Relaxed structures from a DFT study of these cases, among others:
- the reaction AlI2* + F* + HI(g) → AlI3* + HF(g) at a top Al atom (originally bonded to 5 F) on amorphous AlF3
- the reaction AlI3* → Al vacancy + AlI3(g) at a top Al atom (originally bonded to 5 F) on amorphous AlF3
- the reaction Al* + 3 F* → Al vacancy + AlF3(g) at a top Al atom (originally bonded to 5 F) on amorphous AlF3
- the reaction Al* + 3 F* + 3 HI(g) → Al vacancy + AlI3(g) + 3 HF(g) at a top Al atom (originally bonded to 5 F) on amorphous AlF3
- gaseous AlI3
- the reaction AlI2* + F* + SiI4(g) → AlI3* + SiFI3(g) at a top Al atom (originally bonded to 5 F) on amorphous AlF3
- the reaction Al* + 3 F* + 3 SiI4(g) → Al vacancy + AlI3(g) + 3 SiFI3(g) at a top Al atom (originally bonded to 5 F) on amorphous AlF3
- a top Al atom (originally bonded to 5 F) carrying 2 I (the surface has 2 F fewer) on amorphous AlF3

They can include metastable forms and reference structures, such as a clean host or a free molecule. Learned potentials proposed many of the starting structures, and made any amorphous part.

A slab (Al26F75I3), relaxed in r2SCAN+rVV10 with the first 46 atoms held:
104
Lattice="11.8 0 0 0 11.8 0 0 0 30" pbc="T T F"
F 4.232 4.825 6
F 7.532 1.779 6.13
F 10.342 5.325 6.443
F 2.016 9.974 6.829
F 7.903 9.888 6.899
Al 4.697 4.267 7.444
F 6.122 3.341 7.53
Al 11.364 5.458 7.707
F 3.71 11.646 7.723
Al 7.35 1.844 7.753
F 1.009 4.67 7.779
F 11.747 7.155 7.963
F 8.115 0.281 8.149
F 3.412 3.431 8.271
Al 2.283 10.611 8.316
F 5.844 1.202 8.478
F 8.47 3.032 8.482
Al 7.776 10.323 8.475
F 5.192 5.487 8.572
F 8.336 5.902 8.649
F 10.634 9.55 8.709
F 6.002 10.549 8.81
F 1.229 0.101 8.916
F 10.462 4.67 9.047
F 7.917 8.578 9.028
F 1.334 9.37 9.172
Al 4.735 11.797 9.189
F 10.519 0.716 9.45
Al 11.653 8.364 9.37
F 3.644 1.397 9.634
Al 8.75 4.389 9.651
F 3.485 10.546 9.693
F 10.215 7.314 9.765
F 1.349 2.265 10.023
F 6.98 4.283 10.031
F 1.316 7.132 9.981
Al 8.42 7.184 9.966
Al 3.026 3.008 10.056
Al 0.193 0.911 10.197
F 8.186 10.702 10.195
F 4.612 3.821 10.345
F 2.213 4.594 10.252
F 6.625 6.798 10.317
F 7.722 1.379 10.414
Al 5.566 5.362 10.387
F 4.015 6.357 10.532
F 5.343 0.242 10.856
F 8.831 5.689 10.915
F 9.318 3.312 10.975
Al 2.265 6.205 11.14
F 11.525 8.971 11.096
Al 8.462 0.179 11.328
F 0.604 11.416 11.316
F 11.3 1.951 11.484
F 8.588 8.2 11.451
F 9.989 11.037 11.657
F 3.245 2.518 11.798
F 0.679 5.835 11.969
F 5.259 9.855 12.009
F 5.868 5.172 12.2
F 2.432 7.541 12.319
F 3.051 5.135 12.448
Al 11.448 10.217 12.368
F 9.186 1.228 12.515
Al 10.086 2.743 12.533
F 7.13 11.634 12.472
F 3.453 11.757 12.534
Al 5.302 11.566 12.574
F 10.86 4.296 12.697
F 5.331 7.419 12.656
F 10.154 6.802 12.917
F 1.389 1.742 13.036
F 1.117 9.508 13.071
F 7.708 6.632 13.225
Al 8.847 8.052 13.216
Al 3.174 1.582 13.326
F 10.168 9.29 13.259
F 4.996 1.38 13.408
F 7.331 9.076 13.397
Al 11.508 5.755 13.496
Al 5.452 8.963 13.572
F 11.615 11.458 13.726
Al 6.073 6.194 13.793
F 3.687 8.967 13.872
F 11.021 2.16 13.983
Al 2.032 8.24 14.028
Al 2.946 4.964 14.144
F 0.488 7.222 14.071
I 8.017 3.276 14.169
F 1.167 4.767 14.24
F 5.467 10.689 14.162
F 3.195 3.206 14.271
F 4.705 5.208 14.422
Al 0.562 1.056 14.487
F 2.791 6.617 14.685
F 2.432 0.766 14.751
F 5.754 7.741 14.849
F 10.454 5.331 14.928
F 6.985 5.699 15.322
F 1.744 8.921 15.517
Al 8.764 5.359 15.707
I 9.118 7.997 15.926
F 0.265 1.149 16.094
I 8.974 4.437 17.991

A slab (Al26F75I3), relaxed in r2SCAN+rVV10 with the first 46 atoms held:
104
Lattice="11.8 0 0 0 11.8 0 0 0 30" pbc="T T F"
F 4.232 4.825 6
F 7.532 1.779 6.13
F 10.342 5.325 6.443
F 2.016 9.974 6.829
F 7.903 9.888 6.899
Al 4.697 4.267 7.444
F 6.122 3.341 7.53
Al 11.364 5.458 7.707
F 3.71 11.646 7.723
Al 7.35 1.844 7.753
F 1.009 4.67 7.779
F 11.747 7.155 7.963
F 8.115 0.281 8.149
F 3.412 3.431 8.271
Al 2.283 10.611 8.316
F 5.844 1.202 8.478
F 8.47 3.032 8.482
Al 7.776 10.323 8.475
F 5.192 5.487 8.572
F 8.336 5.902 8.649
F 10.634 9.55 8.709
F 6.002 10.549 8.81
F 1.229 0.101 8.916
F 10.462 4.67 9.047
F 7.917 8.578 9.028
F 1.334 9.37 9.172
Al 4.735 11.797 9.189
F 10.519 0.716 9.45
Al 11.653 8.364 9.37
F 3.644 1.397 9.634
Al 8.75 4.389 9.651
F 3.485 10.546 9.693
F 10.215 7.314 9.765
F 1.349 2.265 10.023
F 6.98 4.283 10.031
F 1.316 7.132 9.981
Al 8.42 7.184 9.966
Al 3.026 3.008 10.056
Al 0.193 0.911 10.197
F 8.186 10.702 10.195
F 4.612 3.821 10.345
F 2.213 4.594 10.252
F 6.625 6.798 10.317
F 7.722 1.379 10.414
Al 5.566 5.362 10.387
F 4.015 6.357 10.532
F 5.322 0.192 10.873
F 9.37 3.3 10.892
F 8.824 5.693 10.918
Al 2.286 6.212 11.121
F 11.503 8.979 11.099
F 0.601 11.391 11.315
Al 8.448 0.202 11.364
F 11.229 1.849 11.529
F 8.564 8.147 11.493
F 3.25 2.482 11.799
F 9.962 11.079 11.754
F 0.717 5.887 11.927
F 5.267 9.776 12.055
F 5.919 5.104 12.184
F 2.482 7.536 12.323
F 3.072 5.119 12.424
Al 11.449 10.217 12.383
F 7.109 11.556 12.472
F 3.437 11.699 12.544
F 9.01 1.322 12.588
Al 9.985 2.813 12.553
F 11.104 4.197 12.591
F 5.4 7.366 12.642
Al 5.29 11.498 12.591
F 10.17 6.713 12.957
F 1.364 1.794 13.057
F 1.113 9.467 13.087
Al 8.886 7.962 13.231
Al 3.154 1.535 13.325
F 10.174 9.226 13.266
F 4.98 1.309 13.429
F 8.822 3.699 13.4
Al 11.576 5.67 13.42
F 7.767 6.534 13.38
F 7.379 8.984 13.498
Al 5.501 8.878 13.618
Al 6.099 6.08 13.714
F 11.627 11.437 13.752
F 10.921 2.136 14.012
Al 2.043 8.187 14.033
F 3.75 8.849 13.959
Al 2.958 4.909 14.115
F 0.514 7.151 14.053
F 1.214 4.696 14.196
F 5.49 10.607 14.195
F 3.235 3.161 14.271
F 4.706 5.166 14.365
Al 0.498 1.098 14.472
F 2.393 0.727 14.73
F 2.796 6.549 14.694
F 10.666 5.216 14.93
F 5.845 7.54 14.855
F 1.741 8.852 15.526
I 7.21 4.535 15.893
I 9.29 8.043 16.029
F 0.278 1.214 16.096
Al 9.553 5.492 16.252
I 10.606 4.689 18.318

A slab (Al26F75I3), relaxed in r2SCAN+rVV10 with the first 46 atoms held:
104
Lattice="11.8 0 0 0 11.8 0 0 0 30" pbc="T T F"
F 4.232 4.825 6
F 7.532 1.779 6.13
F 10.342 5.325 6.443
F 2.016 9.974 6.829
F 7.903 9.888 6.899
Al 4.697 4.267 7.444
F 6.122 3.341 7.53
Al 11.364 5.458 7.707
F 3.71 11.646 7.723
Al 7.35 1.844 7.753
F 1.009 4.67 7.779
F 11.747 7.155 7.963
F 8.115 0.281 8.149
F 3.412 3.431 8.271
Al 2.283 10.611 8.316
F 5.844 1.202 8.478
F 8.47 3.032 8.482
Al 7.776 10.323 8.475
F 5.192 5.487 8.572
F 8.336 5.902 8.649
F 10.634 9.55 8.709
F 6.002 10.549 8.81
F 1.229 0.101 8.916
F 10.462 4.67 9.047
F 7.917 8.578 9.028
F 1.334 9.37 9.172
Al 4.735 11.797 9.189
F 10.519 0.716 9.45
Al 11.653 8.364 9.37
F 3.644 1.397 9.634
Al 8.75 4.389 9.651
F 3.485 10.546 9.693
F 10.215 7.314 9.765
F 1.349 2.265 10.023
F 6.98 4.283 10.031
F 1.316 7.132 9.981
Al 8.42 7.184 9.966
Al 3.026 3.008 10.056
Al 0.193 0.911 10.197
F 8.186 10.702 10.195
F 4.612 3.821 10.345
F 2.213 4.594 10.252
F 6.625 6.798 10.317
F 7.722 1.379 10.414
Al 5.566 5.362 10.387
F 4.015 6.357 10.532
F 5.324 0.168 10.881
F 8.815 5.716 10.927
F 9.306 3.363 11.006
Al 2.286 6.21 11.135
F 11.464 8.98 11.122
F 0.553 11.401 11.322
Al 8.448 0.197 11.364
F 8.546 8.236 11.422
F 11.252 1.928 11.493
F 3.258 2.476 11.794
F 9.928 11.028 11.816
F 0.717 5.864 11.949
F 5.901 5.118 12.149
F 5.366 9.762 12.091
F 2.503 7.553 12.306
F 3.078 5.133 12.432
Al 11.452 10.208 12.425
F 9.06 1.341 12.542
F 7.137 11.568 12.48
Al 10.061 2.784 12.586
Al 5.325 11.488 12.62
F 3.477 11.673 12.585
F 10.974 4.287 12.677
F 5.506 7.383 12.652
F 10.202 6.785 12.882
F 1.402 1.692 13.027
F 1.166 9.507 13.034
Al 8.907 7.99 13.094
Al 3.196 1.54 13.333
F 5.016 1.32 13.41
F 7.841 6.612 13.394
F 10.18 9.191 13.396
Al 11.59 5.739 13.487
F 7.515 9.003 13.605
F 8.876 3.528 13.694
Al 6.142 6.04 13.71
Al 5.578 8.863 13.671
F 11.638 11.416 13.785
F 11.022 2.132 13.982
F 0.53 7.258 13.997
Al 2.091 8.227 14.017
F 3.821 8.818 13.958
Al 2.973 4.94 14.134
F 3.245 3.181 14.246
F 1.222 4.713 14.178
F 5.545 10.594 14.224
F 4.676 5.261 14.397
Al 0.569 1.056 14.504
F 6.947 4.659 14.455
F 2.745 6.587 14.698
F 2.445 0.755 14.764
F 5.946 7.504 14.87
Al 8.157 3.753 15.429
F 1.776 8.963 15.471
I 8.047 1.259 15.823
I 10.33 5.412 15.827
F 0.309 1.218 16.111
I 7.069 4.666 17.589

A slab (Al26F75I3), relaxed in r2SCAN+rVV10 with the first 46 atoms held:
104
Lattice="11.8 0 0 0 11.8 0 0 0 30" pbc="T T F"
F 4.232 4.825 6
F 7.532 1.779 6.13
F 10.342 5.325 6.443
F 2.016 9.974 6.829
F 7.903 9.888 6.899
Al 4.697 4.267 7.444
F 6.122 3.341 7.53
Al 11.364 5.458 7.707
F 3.71 11.646 7.723
Al 7.35 1.844 7.753
F 1.009 4.67 7.779
F 11.747 7.155 7.963
F 8.115 0.281 8.149
F 3.412 3.431 8.271
Al 2.283 10.611 8.316
F 5.844 1.202 8.478
F 8.47 3.032 8.482
Al 7.776 10.323 8.475
F 5.192 5.487 8.572
F 8.336 5.902 8.649
F 10.634 9.55 8.709
F 6.002 10.549 8.81
F 1.229 0.101 8.916
F 10.462 4.67 9.047
F 7.917 8.578 9.028
F 1.334 9.37 9.172
Al 4.735 11.797 9.189
F 10.519 0.716 9.45
Al 11.653 8.364 9.37
F 3.644 1.397 9.634
Al 8.75 4.389 9.651
F 3.485 10.546 9.693
F 10.215 7.314 9.765
F 1.349 2.265 10.023
F 6.98 4.283 10.031
F 1.316 7.132 9.981
Al 8.42 7.184 9.966
Al 3.026 3.008 10.056
Al 0.193 0.911 10.197
F 8.186 10.702 10.195
F 4.612 3.821 10.345
F 2.213 4.594 10.252
F 6.625 6.798 10.317
F 7.722 1.379 10.414
Al 5.566 5.362 10.387
F 4.015 6.357 10.532
F 5.33 0.143 10.867
F 8.832 5.686 10.914
F 9.307 3.319 10.981
F 11.518 8.996 11.091
Al 2.267 6.206 11.156
Al 8.44 0.179 11.349
F 0.61 11.427 11.329
F 11.278 1.942 11.486
F 8.573 8.181 11.47
F 9.99 11.102 11.697
F 3.215 2.511 11.788
F 0.692 5.81 11.977
F 5.854 5.183 12.157
F 5.317 9.742 12.238
F 2.459 7.531 12.341
Al 11.46 10.223 12.383
F 9.092 1.297 12.548
Al 10.077 2.746 12.517
F 3.084 5.123 12.458
F 7.124 11.603 12.474
F 3.427 11.728 12.526
Al 5.282 11.504 12.599
F 10.833 4.299 12.723
F 10.215 6.826 12.924
F 1.355 1.788 13.051
F 1.111 9.49 13.096
F 7.818 6.544 13.245
Al 8.869 8.043 13.237
F 10.168 9.305 13.248
F 4.972 1.394 13.336
Al 3.156 1.556 13.31
F 5.452 7.302 13.403
Al 11.535 5.747 13.519
F 7.401 9.035 13.527
F 11.618 11.468 13.745
Al 6.28 5.805 13.8
F 10.941 2.155 13.985
F 3.683 8.993 13.953
Al 5.505 9.048 13.983
F 0.545 7.186 14.096
Al 2.072 8.232 14.071
I 7.873 3.429 14.176
F 1.194 4.749 14.242
Al 2.994 4.927 14.157
F 3.18 3.16 14.272
F 5.449 10.865 14.252
Al 0.545 1.082 14.491
F 4.784 5.024 14.457
F 2.394 0.728 14.723
F 2.874 6.573 14.699
F 10.445 5.335 14.943
F 7.007 5.932 15.445
F 5.792 8.588 15.555
F 1.71 8.872 15.561
Al 8.815 5.523 15.82
I 9.289 8.072 15.976
F 0.264 1.26 16.093
I 8.986 4.412 18.008

A slab (Al26F75I3), relaxed in r2SCAN+rVV10 with the first 46 atoms held:
104
Lattice="11.8 0 0 0 11.8 0 0 0 30" pbc="T T F"
F 4.232 4.825 6
F 7.532 1.779 6.13
F 10.342 5.325 6.443
F 2.016 9.974 6.829
F 7.903 9.888 6.899
Al 4.697 4.267 7.444
F 6.122 3.341 7.53
Al 11.364 5.458 7.707
F 3.71 11.646 7.723
Al 7.35 1.844 7.753
F 1.009 4.67 7.779
F 11.747 7.155 7.963
F 8.115 0.281 8.149
F 3.412 3.431 8.271
Al 2.283 10.611 8.316
F 5.844 1.202 8.478
F 8.47 3.032 8.482
Al 7.776 10.323 8.475
F 5.192 5.487 8.572
F 8.336 5.902 8.649
F 10.634 9.55 8.709
F 6.002 10.549 8.81
F 1.229 0.101 8.916
F 10.462 4.67 9.047
F 7.917 8.578 9.028
F 1.334 9.37 9.172
Al 4.735 11.797 9.189
F 10.519 0.716 9.45
Al 11.653 8.364 9.37
F 3.644 1.397 9.634
Al 8.75 4.389 9.651
F 3.485 10.546 9.693
F 10.215 7.314 9.765
F 1.349 2.265 10.023
F 6.98 4.283 10.031
F 1.316 7.132 9.981
Al 8.42 7.184 9.966
Al 3.026 3.008 10.056
Al 0.193 0.911 10.197
F 8.186 10.702 10.195
F 4.612 3.821 10.345
F 2.213 4.594 10.252
F 6.625 6.798 10.317
F 7.722 1.379 10.414
Al 5.566 5.362 10.387
F 4.015 6.357 10.532
F 5.349 0.248 10.854
F 8.828 5.689 10.919
F 9.303 3.341 11.012
F 11.435 9.022 11.098
Al 2.271 6.181 11.198
F 0.542 11.424 11.331
Al 8.412 0.205 11.378
F 11.263 1.937 11.481
F 8.564 8.131 11.506
F 3.217 2.472 11.755
F 9.919 11.169 11.826
F 0.606 5.814 11.903
F 5.294 9.88 11.996
F 5.868 5.143 12.145
F 2.394 7.614 12.243
Al 11.41 10.222 12.415
Al 10.113 2.737 12.512
F 5.313 7.496 12.512
F 7.115 11.614 12.5
F 3.442 11.755 12.539
F 8.939 1.458 12.603
F 3.04 5.207 12.578
Al 5.277 11.577 12.577
F 10.697 4.327 12.824
F 1.341 1.76 13.043
F 1.102 9.54 13.038
F 10.1 6.729 13.078
Al 3.16 1.602 13.32
F 7.622 6.572 13.345
Al 8.82 7.978 13.269
F 10.117 9.251 13.303
F 5.013 1.368 13.384
Al 11.603 5.745 13.496
F 7.341 9.041 13.455
Al 5.916 6.221 13.566
Al 5.452 8.981 13.555
F 3.708 9.021 13.821
F 11.59 11.457 13.771
F 10.926 2.138 13.976
F 0.506 7.264 14
Al 2.058 8.257 13.987
F 3.283 3.152 14.132
F 1.158 4.734 14.097
F 5.485 10.682 14.17
F 4.834 5.21 14.42
Al 0.56 1.066 14.504
Al 2.95 4.939 14.457
F 2.865 6.741 14.549
F 2.39 0.749 14.735
F 5.742 7.626 14.753
I 7.898 3.769 14.88
F 10.853 5.377 15.122
F 1.737 8.998 15.445
F 0.196 1.205 16.092
F 2.853 4.682 16.093
I 8.927 7.844 16.063
Al 9.49 5.308 16.203
I 10.002 4.562 18.464

A slab (Al26F75I3), relaxed in r2SCAN+rVV10 with the first 46 atoms held:
104
Lattice="11.8 0 0 0 11.8 0 0 0 30" pbc="T T F"
F 4.232 4.825 6
F 7.532 1.779 6.13
F 10.342 5.325 6.443
F 2.016 9.974 6.829
F 7.903 9.888 6.899
Al 4.697 4.267 7.444
F 6.122 3.341 7.53
Al 11.364 5.458 7.707
F 3.71 11.646 7.723
Al 7.35 1.844 7.753
F 1.009 4.67 7.779
F 11.747 7.155 7.963
F 8.115 0.281 8.149
F 3.412 3.431 8.271
Al 2.283 10.611 8.316
F 5.844 1.202 8.478
F 8.47 3.032 8.482
Al 7.776 10.323 8.475
F 5.192 5.487 8.572
F 8.336 5.902 8.649
F 10.634 9.55 8.709
F 6.002 10.549 8.81
F 1.229 0.101 8.916
F 10.462 4.67 9.047
F 7.917 8.578 9.028
F 1.334 9.37 9.172
Al 4.735 11.797 9.189
F 10.519 0.716 9.45
Al 11.653 8.364 9.37
F 3.644 1.397 9.634
Al 8.75 4.389 9.651
F 3.485 10.546 9.693
F 10.215 7.314 9.765
F 1.349 2.265 10.023
F 6.98 4.283 10.031
F 1.316 7.132 9.981
Al 8.42 7.184 9.966
Al 3.026 3.008 10.056
Al 0.193 0.911 10.197
F 8.186 10.702 10.195
F 4.612 3.821 10.345
F 2.213 4.594 10.252
F 6.625 6.798 10.317
F 7.722 1.379 10.414
Al 5.566 5.362 10.387
F 4.015 6.357 10.532
F 5.348 0.245 10.856
F 8.828 5.69 10.919
F 9.302 3.342 11.011
F 11.433 9.024 11.099
Al 2.27 6.182 11.198
F 0.541 11.424 11.333
Al 8.409 0.205 11.38
F 11.263 1.938 11.479
F 8.564 8.135 11.503
F 3.216 2.471 11.755
F 9.918 11.172 11.829
F 0.603 5.814 11.903
F 5.295 9.876 11.998
F 5.869 5.14 12.145
F 2.395 7.613 12.243
Al 11.41 10.223 12.415
Al 10.114 2.737 12.509
F 5.312 7.49 12.518
F 7.114 11.618 12.503
F 3.439 11.752 12.542
F 8.937 1.463 12.603
F 3.035 5.206 12.577
Al 5.275 11.573 12.579
F 10.69 4.328 12.824
F 1.339 1.756 13.042
F 1.102 9.54 13.038
F 10.101 6.732 13.076
Al 3.158 1.6 13.32
F 7.626 6.576 13.337
Al 8.82 7.98 13.266
F 10.116 9.252 13.302
F 5.01 1.366 13.384
Al 11.601 5.746 13.496
F 7.339 9.042 13.456
Al 5.922 6.213 13.572
Al 5.454 8.975 13.557
F 3.711 9.016 13.826
F 11.59 11.455 13.773
F 10.925 2.139 13.975
F 0.503 7.264 14.002
Al 2.056 8.258 13.989
F 3.279 3.15 14.132
F 1.153 4.732 14.094
F 5.484 10.68 14.17
F 4.825 5.21 14.418
Al 0.56 1.065 14.506
Al 2.946 4.938 14.456
F 2.859 6.74 14.552
F 2.389 0.749 14.738
F 5.749 7.618 14.757
I 7.873 3.785 14.886
F 10.845 5.375 15.118
F 1.733 9.002 15.445
F 0.194 1.205 16.093
F 2.845 4.68 16.092
I 8.932 7.85 16.063
Al 9.484 5.315 16.202
I 10.005 4.557 18.457

A slab (Al26F75I3), relaxed in r2SCAN+rVV10 with the first 46 atoms held:
104
Lattice="11.8 0 0 0 11.8 0 0 0 30" pbc="T T F"
F 4.232 4.825 6
F 7.532 1.779 6.13
F 10.342 5.325 6.443
F 2.016 9.974 6.829
F 7.903 9.888 6.899
Al 4.697 4.267 7.444
F 6.122 3.341 7.53
Al 11.364 5.458 7.707
F 3.71 11.646 7.723
Al 7.35 1.844 7.753
F 1.009 4.67 7.779
F 11.747 7.155 7.963
F 8.115 0.281 8.149
F 3.412 3.431 8.271
Al 2.283 10.611 8.316
F 5.844 1.202 8.478
F 8.47 3.032 8.482
Al 7.776 10.323 8.475
F 5.192 5.487 8.572
F 8.336 5.902 8.649
F 10.634 9.55 8.709
F 6.002 10.549 8.81
F 1.229 0.101 8.916
F 10.462 4.67 9.047
F 7.917 8.578 9.028
F 1.334 9.37 9.172
Al 4.735 11.797 9.189
F 10.519 0.716 9.45
Al 11.653 8.364 9.37
F 3.644 1.397 9.634
Al 8.75 4.389 9.651
F 3.485 10.546 9.693
F 10.215 7.314 9.765
F 1.349 2.265 10.023
F 6.98 4.283 10.031
F 1.316 7.132 9.981
Al 8.42 7.184 9.966
Al 3.026 3.008 10.056
Al 0.193 0.911 10.197
F 8.186 10.702 10.195
F 4.612 3.821 10.345
F 2.213 4.594 10.252
F 6.625 6.798 10.317
F 7.722 1.379 10.414
Al 5.566 5.362 10.387
F 4.015 6.357 10.532
F 5.389 0.228 10.83
F 8.834 5.685 10.915
F 9.345 3.343 10.984
F 11.425 8.988 11.061
Al 2.288 6.184 11.184
Al 8.45 0.191 11.332
F 0.563 11.42 11.296
F 8.616 8.227 11.418
F 11.384 1.933 11.655
F 9.968 11.126 11.738
F 3.074 2.433 11.797
F 0.66 5.958 11.972
F 5.335 9.836 11.974
F 5.941 5.117 12.172
F 2.537 7.626 12.197
Al 11.429 10.214 12.33
F 9.087 1.388 12.459
Al 10.105 2.812 12.495
Al 5.345 11.547 12.549
F 7.17 11.62 12.48
F 3.529 11.71 12.496
F 2.973 5.214 12.617
F 5.368 7.41 12.609
F 10.887 4.341 12.741
F 1.248 9.533 12.727
F 10.188 6.834 12.901
F 7.732 6.666 13.107
Al 8.866 8.056 13.182
F 10.175 9.278 13.236
F 5.088 1.39 13.293
Al 3.256 1.555 13.385
F 7.386 9.105 13.352
F 1.494 1.153 13.463
Al 11.579 5.885 13.525
Al 5.555 8.937 13.533
Al 6.128 6.14 13.702
Al 2.123 8.363 13.806
F 3.786 9.025 13.85
F 11.682 11.194 13.81
F 0.518 7.489 14.032
F 5.548 10.665 14.137
F 3.188 3.138 14.163
F 1.098 4.952 14.254
F 4.767 5.296 14.379
Al 2.941 5.016 14.475
F 2.783 6.907 14.613
F 5.903 7.655 14.79
Al 1.39 11.611 14.772
F 3.106 0.421 14.871
F 7.3 5.26 14.913
I 9.436 2.679 15.04
F 10.501 5.551 14.966
F 1.779 9.845 14.983
Al 8.888 5.339 15.787
I 8.971 8.025 15.91
F 0.686 0.369 16.139
F 2.902 4.785 16.114
I 8.68 4.782 18.189
